Relaxed structures from a DFT study of a Mo vacancy near the interface of h-BN on monolayer MoS2

They can include metastable forms and reference structures, such as a clean host or a free molecule. Learned potentials proposed many of the starting structures, and made any amorphous part.

A periodic cell (B252Mo51N252S104, charge +2), relaxed in HSE06+D3(BJ):
659
Lattice="11.4385 19.8119 0 -11.4384 19.8119 0 0 0 16.3476" pbc="T T T"
S 0.454 2.968 1.529
S 2.674 5.287 1.541
S -4.462 9.968 1.527
S 4 10.722 1.522
S 0.879 11.508 1.542
S -2.237 12.282 1.53
S -5.299 12.988 1.543
S 6.182 12.987 1.54
S 3.099 13.765 1.547
S 0.003 14.536 1.544
S -3.084 15.286 1.541
S 8.371 15.254 1.544
S -6.16 16.016 1.543
S 5.291 16.029 1.543
S -9.235 16.76 1.543
S 2.207 16.799 1.544
S -0.872 17.562 1.543
S -3.949 18.31 1.543
S 7.488 18.296 1.543
S -7.026 19.047 1.543
S 4.403 19.068 1.544
S -10.103 19.784 1.54
S 1.328 19.837 1.543
S -1.744 20.593 1.543
S 9.686 20.552 1.543
S -4.818 21.341 1.544
S 6.594 21.333 1.544
S -7.89 22.071 1.544
S 3.524 22.112 1.543
S 0.451 22.873 1.543
S -2.619 23.629 1.543
S 8.779 23.558 1.529
S -5.682 24.377 1.547
S 5.716 24.395 1.545
S 2.644 25.155 1.545
S -0.428 25.917 1.544
S -3.491 26.676 1.541
S -6.544 27.431 1.523
S 4.834 27.44 1.545
S 1.758 28.205 1.544
S -1.318 28.969 1.544
S 3.938 30.499 1.543
S 0.872 31.255 1.544
S -2.198 32.017 1.543
S 3.072 33.538 1.543
S 0.002 34.295 1.543
S -0.87 37.335 1.543
S -3.501 6.876 1.562
S -4.398 29.732 1.555
S -0.447 6.02 1.676
S -1.375 9.224 1.676
S 1.494 8.317 2.053
Mo -1.315 2.508 3.079
Mo 0.92 4.692 3.08
Mo -2.237 5.474 3.08
Mo 3.236 7.032 3.079
Mo -3.181 8.733 3.079
Mo 5.266 9.407 3.079
Mo 2.284 10.333 3.079
Mo -0.923 11.075 3.08
Mo -3.983 11.729 3.079
Mo -7.052 12.463 3.079
Mo 4.429 12.49 3.079
Mo 1.327 13.271 3.079
Mo -1.766 14.035 3.079
Mo -4.841 14.76 3.079
Mo 6.612 14.757 3.079
Mo -7.917 15.499 3.079
Mo 3.533 15.533 3.079
Mo 0.446 16.3 3.079
Mo 8.809 17.027 3.079
Mo -2.632 17.052 3.079
Mo -5.709 17.789 3.079
Mo 5.728 17.8 3.079
Mo -8.785 18.53 3.079
Mo 2.646 18.569 3.079
Mo -0.428 19.331 3.079
Mo 11.012 19.291 3.079
Mo -3.502 20.081 3.079
Mo 7.923 20.066 3.079
Mo -6.576 20.818 3.079
Mo 4.838 20.839 3.079
Mo -9.653 21.547 3.08
Mo 1.768 21.608 3.079
Mo -1.303 22.365 3.079
Mo -4.371 23.115 3.079
Mo 7.025 23.105 3.079
Mo -7.445 23.847 3.079
Mo 3.963 23.886 3.079
Mo 0.888 24.648 3.079
Mo -2.181 25.407 3.079
Mo -5.238 26.164 3.079
Mo 6.156 26.173 3.079
Mo 3.078 26.936 3.079
Mo 0.002 27.697 3.079
Mo -3.071 28.454 3.079
Mo 5.251 29.23 3.079
Mo 2.188 29.984 3.079
Mo -0.884 30.746 3.079
Mo -3.955 31.519 3.079
Mo 1.317 33.029 3.079
Mo -1.756 33.792 3.079
Mo 0.446 36.068 3.079
S 1.494 8.317 4.107
S -0.448 6.02 4.484
S -1.375 9.224 4.483
S 0.454 2.968 4.63
S 2.674 5.288 4.617
S -3.502 6.876 4.597
S -4.462 9.968 4.631
S 4 10.722 4.636
S 0.879 11.507 4.618
S -2.237 12.282 4.629
S -5.299 12.988 4.615
S 6.182 12.987 4.618
S 3.099 13.765 4.612
S 0.004 14.536 4.615
S -3.085 15.286 4.617
S 8.371 15.254 4.615
S -6.16 16.016 4.616
S 5.291 16.029 4.615
S -9.235 16.76 4.616
S 2.207 16.799 4.615
S -0.872 17.562 4.616
S -3.949 18.31 4.616
S 7.488 18.296 4.616
S -7.026 19.047 4.616
S 4.403 19.068 4.615
S -10.103 19.784 4.619
S 1.328 19.837 4.616
S -1.744 20.593 4.616
S 9.686 20.552 4.616
S -4.818 21.341 4.615
S 6.594 21.333 4.615
S -7.89 22.071 4.615
S 3.524 22.112 4.615
S 0.451 22.873 4.616
S -2.619 23.629 4.616
S 8.779 23.558 4.631
S -5.682 24.377 4.612
S 5.716 24.395 4.614
S 2.644 25.155 4.614
S -0.428 25.917 4.615
S -3.491 26.676 4.618
S -6.544 27.431 4.636
S 4.834 27.44 4.614
S 1.758 28.205 4.615
S -1.319 28.969 4.614
S -4.398 29.732 4.603
S 3.938 30.499 4.616
S 0.872 31.255 4.614
S -2.198 32.017 4.615
S 3.072 33.538 4.616
S 0.002 34.295 4.615
S -0.87 37.334 4.616
B 0.094 1.211 7.877
N -0.996 2.155 7.875
B 1.729 3.098 7.888
B -0.723 3.57 7.889
N 0.639 4.043 7.892
N -1.812 4.514 7.891
B 0.912 5.457 7.906
B -1.541 5.929 7.903
N 2.273 5.93 7.91
N -0.178 6.401 7.898
N -2.629 6.872 7.903
B 2.546 7.343 7.893
B 0.093 7.815 7.887
N 3.906 7.816 7.89
B -2.358 8.287 7.895
N 1.456 8.288 7.856
B -4.81 8.759 7.88
N -0.995 8.759 7.89
N -3.446 9.23 7.875
B 4.18 9.232 7.884
B 1.728 9.705 7.884
N 5.541 9.703 7.868
B -0.723 10.175 7.893
N 3.089 10.175 7.882
B -3.175 10.647 7.877
N 0.638 10.646 7.894
B -5.627 11.118 7.876
N -1.812 11.118 7.88
B 5.814 11.119 7.875
N -4.264 11.59 7.868
B 3.363 11.591 7.884
N -6.715 12.062 7.884
B 0.911 12.063 7.888
N 4.724 12.063 7.878
B -1.541 12.535 7.887
N 2.273 12.533 7.882
B -3.992 13.007 7.899
N -0.179 13.005 7.88
B 7.448 13.007 7.902
B -6.442 13.477 7.912
N -2.63 13.478 7.898
B 4.998 13.479 7.911
N -5.08 13.95 7.925
B 2.546 13.95 7.896
N 6.359 13.95 7.925
N -7.531 14.42 7.922
B 0.094 14.422 7.887
N 3.908 14.421 7.921
B -2.358 14.894 7.923
N 1.457 14.892 7.888
N -0.996 15.365 7.901
B 1.729 16.308 7.907
N -8.347 16.778 7.942
B -0.723 16.78 7.909
N 3.091 16.779 7.941
N 0.639 17.25 7.894
N -1.813 17.722 7.933
N 9.625 17.722 7.932
B -8.075 18.192 7.948
B 3.363 18.194 7.946
B -10.527 18.664 7.896
B 0.912 18.666 7.893
N -9.164 19.136 7.909
B -1.541 19.137 7.914
N 2.274 19.136 7.906
B 9.897 19.136 7.915
N -0.179 19.609 7.88
N 11.26 19.608 7.881
N -2.63 20.08 7.923
N 8.808 20.08 7.924
B -8.892 20.55 7.901
N -5.081 20.551 7.947
B 2.545 20.552 7.899
N 6.357 20.551 7.947
N -7.531 21.022 7.914
B 0.094 21.024 7.879
N 3.907 21.023 7.912
N -9.982 21.495 7.873
B -2.357 21.495 7.901
N 1.456 21.496 7.877
B 9.08 21.494 7.898
B -4.807 21.965 7.91
N -0.995 21.968 7.883
B 6.629 21.966 7.91
B -7.258 22.437 7.898
N -3.446 22.438 7.896
B 4.178 22.438 7.899
N 7.991 22.438 7.893
N -5.897 22.91 7.89
B 1.728 22.911 7.901
N 5.54 22.91 7.89
N -8.348 23.383 7.89
B -0.722 23.383 7.911
N 3.089 23.383 7.9
B -3.172 23.853 7.901
N 0.639 23.855 7.924
B 8.263 23.853 7.889
B -5.624 24.325 7.886
N -1.811 24.326 7.922
B 5.812 24.325 7.886
B -8.075 24.797 7.9
N -4.262 24.797 7.89
B 3.36 24.798 7.921
N 7.175 24.797 7.88
N -6.714 25.27 7.886
N 4.723 25.27 7.898
B -3.989 26.212 7.907
B 7.446 26.212 7.89
B -6.441 26.684 7.892
N -2.628 26.684 7.942
B 4.994 26.685 7.904
N -5.08 27.156 7.889
N 6.357 27.156 7.883
N 3.905 27.628 7.93
B -2.355 28.099 7.946
B -4.806 28.571 7.888
N -3.445 29.042 7.904
B 4.177 29.043 7.913
N 5.54 29.514 7.875
B -0.723 29.985 7.95
N 3.088 29.986 7.925
B -3.173 30.458 7.898
N 0.638 30.457 7.947
N -1.812 30.929 7.912
N -4.263 31.402 7.876
B 3.361 31.401 7.902
B 0.91 31.872 7.91
B -1.54 32.345 7.9
N 2.272 32.344 7.897
N -0.179 32.816 7.891
N -2.629 33.29 7.901
B 2.546 33.76 7.901
B 0.094 34.232 7.889
B -2.358 34.705 7.922
N 1.457 34.704 7.89
N -0.996 35.176 7.9
B 1.73 36.119 7.908
B -0.723 36.591 7.909
N 0.639 37.062 7.895
B -4.808 15.365 7.966
B 6.631 15.365 7.965
B -7.258 15.835 7.956
N -3.447 15.836 7.964
B 4.181 15.837 7.956
N 7.992 15.836 7.962
N -5.897 16.307 7.989
N 5.542 16.308 7.989
B -3.175 17.251 7.97
B 8.264 17.251 7.968
B -5.625 17.722 7.996
B 5.813 17.722 7.996
N -4.264 18.194 7.993
N 7.175 18.194 7.993
N -6.714 18.664 7.98
N 4.724 18.665 7.978
B -3.991 19.608 7.96
B 7.446 19.608 7.96
B -6.441 20.078 7.952
B 4.996 20.079 7.95
B 0.911 25.27 7.964
B -1.538 25.741 7.956
N 2.272 25.742 7.961
N -0.178 26.213 7.989
B 2.543 27.156 7.968
B 0.094 27.627 7.995
N 1.455 28.099 7.992
N -0.995 28.57 7.978
B 1.727 29.514 7.96
N 0.094 1.212 11.253
B -0.996 2.155 11.253
N 1.728 3.099 11.253
N -0.723 3.57 11.253
B 0.639 4.041 11.253
B -1.813 4.513 11.253
N 0.911 5.457 11.253
N -1.54 5.929 11.253
B 2.273 5.928 11.253
B -0.178 6.4 11.253
B -2.63 6.872 11.253
N 2.545 7.344 11.252
N 0.094 7.816 11.252
B 3.907 7.816 11.252
N -2.357 8.288 11.253
B 1.456 8.287 11.252
N -4.808 8.759 11.253
B -0.996 8.759 11.252
B -3.447 9.231 11.253
N 4.179 9.231 11.252
N 1.728 9.703 11.252
B 5.542 9.703 11.252
N -0.723 10.174 11.252
B 3.09 10.175 11.252
N -3.174 10.646 11.253
B 0.639 10.646 11.252
N -5.625 11.118 11.253
B -1.813 11.118 11.252
N 5.813 11.118 11.252
B -4.264 11.59 11.253
N 3.362 11.589 11.252
B -6.715 12.062 11.253
N 0.911 12.061 11.252
B 4.724 12.062 11.252
N -1.54 12.533 11.253
B 2.273 12.533 11.253
N -3.991 13.005 11.253
B -0.178 13.005 11.253
N 7.448 13.004 11.252
N -6.442 13.476 11.253
B -2.63 13.477 11.253
N 4.996 13.476 11.253
B -5.081 13.948 11.253
N 2.545 13.948 11.253
B 6.358 13.948 11.253
B -7.532 14.42 11.253
N 0.094 14.419 11.253
B 3.907 14.42 11.253
N -2.357 14.891 11.253
B 1.456 14.892 11.253
N -4.808 15.363 11.253
B -0.996 15.364 11.253
N 6.63 15.363 11.253
N -7.26 15.835 11.253
B -3.447 15.835 11.253
N 4.179 15.835 11.253
B 7.992 15.835 11.253
B -5.898 16.307 11.253
N 1.728 16.306 11.253
B 5.541 16.306 11.253
B -8.349 16.778 11.253
N -0.723 16.778 11.253
B 3.09 16.778 11.253
N 8.265 17.25 11.253
N -3.174 17.25 11.253
B 0.639 17.25 11.253
N -5.625 17.722 11.253
B -1.813 17.722 11.254
N 5.813 17.721 11.253
B 9.626 17.721 11.253
N -8.077 18.194 11.253
B -4.264 18.194 11.253
N 3.362 18.193 11.253
B 7.175 18.193 11.253
N -10.528 18.665 11.253
B -6.715 18.665 11.253
N 0.911 18.665 11.254
B 4.724 18.665 11.253
B -9.166 19.137 11.253
N -1.54 19.137 11.254
B 2.273 19.137 11.254
N 9.898 19.137 11.253
N -3.991 19.609 11.254
B -0.178 19.609 11.254
N 7.447 19.609 11.253
B 11.26 19.608 11.253
N -6.442 20.081 11.253
B -2.629 20.08 11.254
N 4.996 20.08 11.254
B 8.809 20.08 11.253
N -8.894 20.552 11.253
B -5.08 20.552 11.253
N 2.545 20.552 11.254
B 6.358 20.552 11.253
B -7.531 21.023 11.253
N 0.094 21.024 11.254
B 3.907 21.023 11.254
B -9.983 21.495 11.253
N -2.357 21.496 11.254
B 1.456 21.495 11.254
N 9.082 21.495 11.253
N -4.808 21.968 11.253
B -0.995 21.967 11.253
N 6.63 21.967 11.253
N -7.259 22.439 11.253
B -3.446 22.439 11.253
N 4.179 22.439 11.254
B 7.992 22.438 11.253
B -5.897 22.91 11.253
N 1.728 22.91 11.253
B 5.541 22.91 11.253
B -8.348 23.382 11.253
N -0.723 23.382 11.253
B 3.09 23.382 11.253
N -3.174 23.854 11.253
B 0.639 23.854 11.253
N 8.264 23.854 11.253
N -5.625 24.326 11.253
B -1.812 24.326 11.253
N 5.814 24.326 11.253
N -8.076 24.797 11.253
B -4.263 24.797 11.253
N 3.363 24.797 11.253
B 7.175 24.797 11.253
B -6.714 25.269 11.253
N 0.911 25.269 11.253
B 4.724 25.269 11.253
N -1.54 25.741 11.253
B 2.273 25.741 11.253
N -3.991 26.213 11.253
B -0.178 26.213 11.253
N 7.447 26.213 11.253
N -6.442 26.684 11.253
B -2.629 26.684 11.253
N 4.997 26.684 11.253
B -5.08 27.156 11.253
N 2.546 27.156 11.253
B 6.358 27.156 11.253
N 0.094 27.628 11.253
B 3.907 27.628 11.253
N -2.357 28.1 11.253
B 1.456 28.1 11.253
N -4.808 28.571 11.252
B -0.995 28.571 11.253
B -3.446 29.043 11.252
N 4.18 29.043 11.253
N 1.728 29.515 11.253
B 5.541 29.515 11.253
N -0.723 29.987 11.253
B 3.09 29.987 11.253
N -3.174 30.458 11.252
B 0.639 30.458 11.253
B -1.812 30.93 11.252
B -4.263 31.402 11.252
N 3.362 31.402 11.253
N 0.911 31.873 11.253
N -1.54 32.345 11.253
B 2.273 32.345 11.253
B -0.178 32.817 11.253
B -2.629 33.288 11.253
N 2.545 33.76 11.253
N 0.094 34.232 11.253
N -2.357 34.703 11.253
B 1.456 34.703 11.253
B -0.995 35.175 11.253
N 1.728 36.118 11.253
N -0.723 36.59 11.253
B 0.639 37.062 11.253
B -4.808 15.365 14.54
B 6.631 15.366 14.541
N -3.447 15.836 14.543
N 7.992 15.837 14.544
N -5.897 16.307 14.517
N 5.542 16.308 14.517
B -3.175 17.252 14.537
B 8.264 17.251 14.538
B -5.625 17.722 14.51
B 5.813 17.723 14.511
N -4.264 18.194 14.514
N 7.175 18.194 14.514
N -6.714 18.665 14.527
N 4.724 18.665 14.529
B -3.991 19.608 14.547
B 7.446 19.608 14.546
B 0.911 25.27 14.542
N 2.272 25.742 14.546
N -0.178 26.213 14.518
B 2.543 27.157 14.539
B 0.094 27.628 14.511
N 1.455 28.1 14.514
N -0.995 28.571 14.528
B 1.727 29.514 14.546
B 0.094 1.211 14.63
N -0.995 2.156 14.632
B 1.729 3.098 14.619
B -0.723 3.57 14.618
N 0.639 4.043 14.614
N -1.812 4.514 14.616
B 0.912 5.457 14.6
B -1.541 5.929 14.603
N 2.273 5.93 14.597
N -0.178 6.401 14.608
N -2.629 6.872 14.603
B 2.547 7.343 14.613
B 0.093 7.816 14.619
N 3.906 7.817 14.615
B -2.358 8.287 14.611
N 1.456 8.288 14.65
B -4.81 8.759 14.626
N -0.995 8.759 14.616
N -3.446 9.231 14.631
B 4.18 9.232 14.621
B 1.728 9.705 14.622
N 5.541 9.703 14.637
B -0.723 10.175 14.613
N 3.089 10.175 14.623
B -3.175 10.647 14.629
N 0.638 10.646 14.612
B -5.627 11.119 14.63
N -1.812 11.118 14.626
B 5.814 11.12 14.631
N -4.264 11.59 14.638
B 3.363 11.592 14.621
N -6.715 12.062 14.622
B 0.911 12.063 14.618
N 4.724 12.063 14.627
B -1.541 12.535 14.619
N 2.273 12.534 14.624
B -3.992 13.007 14.607
N -0.179 13.005 14.626
B 7.448 13.007 14.603
B -6.442 13.478 14.594
N -2.63 13.478 14.608
B 4.998 13.479 14.595
N -5.08 13.95 14.581
B 2.546 13.951 14.61
N 6.359 13.95 14.58
N -7.531 14.421 14.585
B 0.094 14.422 14.619
N 3.908 14.421 14.585
B -2.358 14.894 14.584
N 1.457 14.893 14.618
N -0.996 15.365 14.605
B -7.258 15.836 14.551
B 4.181 15.837 14.551
B 1.729 16.309 14.599
N -8.347 16.778 14.565
B -0.723 16.781 14.598
N 3.091 16.779 14.566
N 0.639 17.251 14.613
N -1.813 17.723 14.574
N 9.625 17.723 14.574
B -8.075 18.193 14.558
B 3.363 18.194 14.561
B -10.527 18.665 14.611
B 0.912 18.666 14.614
N -9.164 19.136 14.598
B -1.541 19.137 14.593
N 2.274 19.137 14.601
B 9.897 19.137 14.592
N -0.179 19.609 14.627
N 11.26 19.608 14.625
B -6.441 20.079 14.555
N -2.63 20.08 14.584
B 4.996 20.08 14.556
N 8.808 20.08 14.583
B -8.892 20.55 14.606
N -5.081 20.551 14.559
B 2.545 20.552 14.608
N 6.357 20.551 14.56
N -7.531 21.023 14.592
B 0.094 21.024 14.628
N 3.907 21.023 14.595
N -9.982 21.495 14.633
B -2.357 21.495 14.606
N 1.456 21.496 14.63
B 9.08 21.494 14.608
B -4.807 21.966 14.596
N -0.995 21.968 14.624
B 6.629 21.966 14.597
B -7.258 22.437 14.609
N -3.446 22.439 14.611
B 4.178 22.439 14.607
N 7.991 22.438 14.614
N -5.897 22.91 14.617
B 1.728 22.912 14.606
N 5.54 22.91 14.617
N -8.348 23.383 14.617
B -0.722 23.383 14.596
N 3.089 23.383 14.607
B -3.172 23.854 14.605
N 0.639 23.856 14.583
B 8.263 23.853 14.618
B -5.624 24.325 14.621
N -1.811 24.327 14.584
B 5.812 24.326 14.621
B -8.075 24.797 14.606
N -4.262 24.798 14.617
B 3.36 24.799 14.586
N 7.175 24.798 14.627
N -6.714 25.27 14.62
N 4.723 25.27 14.609
B -1.538 25.741 14.55
B -3.989 26.212 14.599
B 7.446 26.213 14.616
B -6.441 26.684 14.614
N -2.628 26.684 14.564
B 4.994 26.685 14.602
N -5.08 27.156 14.617
N 6.357 27.156 14.623
N 3.905 27.628 14.576
B -2.355 28.099 14.56
B -4.806 28.571 14.617
N -3.445 29.042 14.601
B 4.177 29.043 14.593
N 5.54 29.515 14.631
B -0.723 29.985 14.556
N 3.088 29.986 14.581
B -3.173 30.458 14.607
N 0.638 30.457 14.559
N -1.812 30.929 14.593
N -4.263 31.402 14.629
B 3.361 31.401 14.604
B 0.91 31.872 14.595
B -1.54 32.345 14.605
N 2.272 32.345 14.609
N -0.179 32.816 14.614
N -2.629 33.29 14.605
B 2.546 33.76 14.605
B 0.094 34.232 14.617
B -2.357 34.705 14.584
N 1.457 34.704 14.616
N -0.996 35.176 14.605
B 1.73 36.119 14.598
B -0.723 36.591 14.598
N 0.639 37.062 14.611
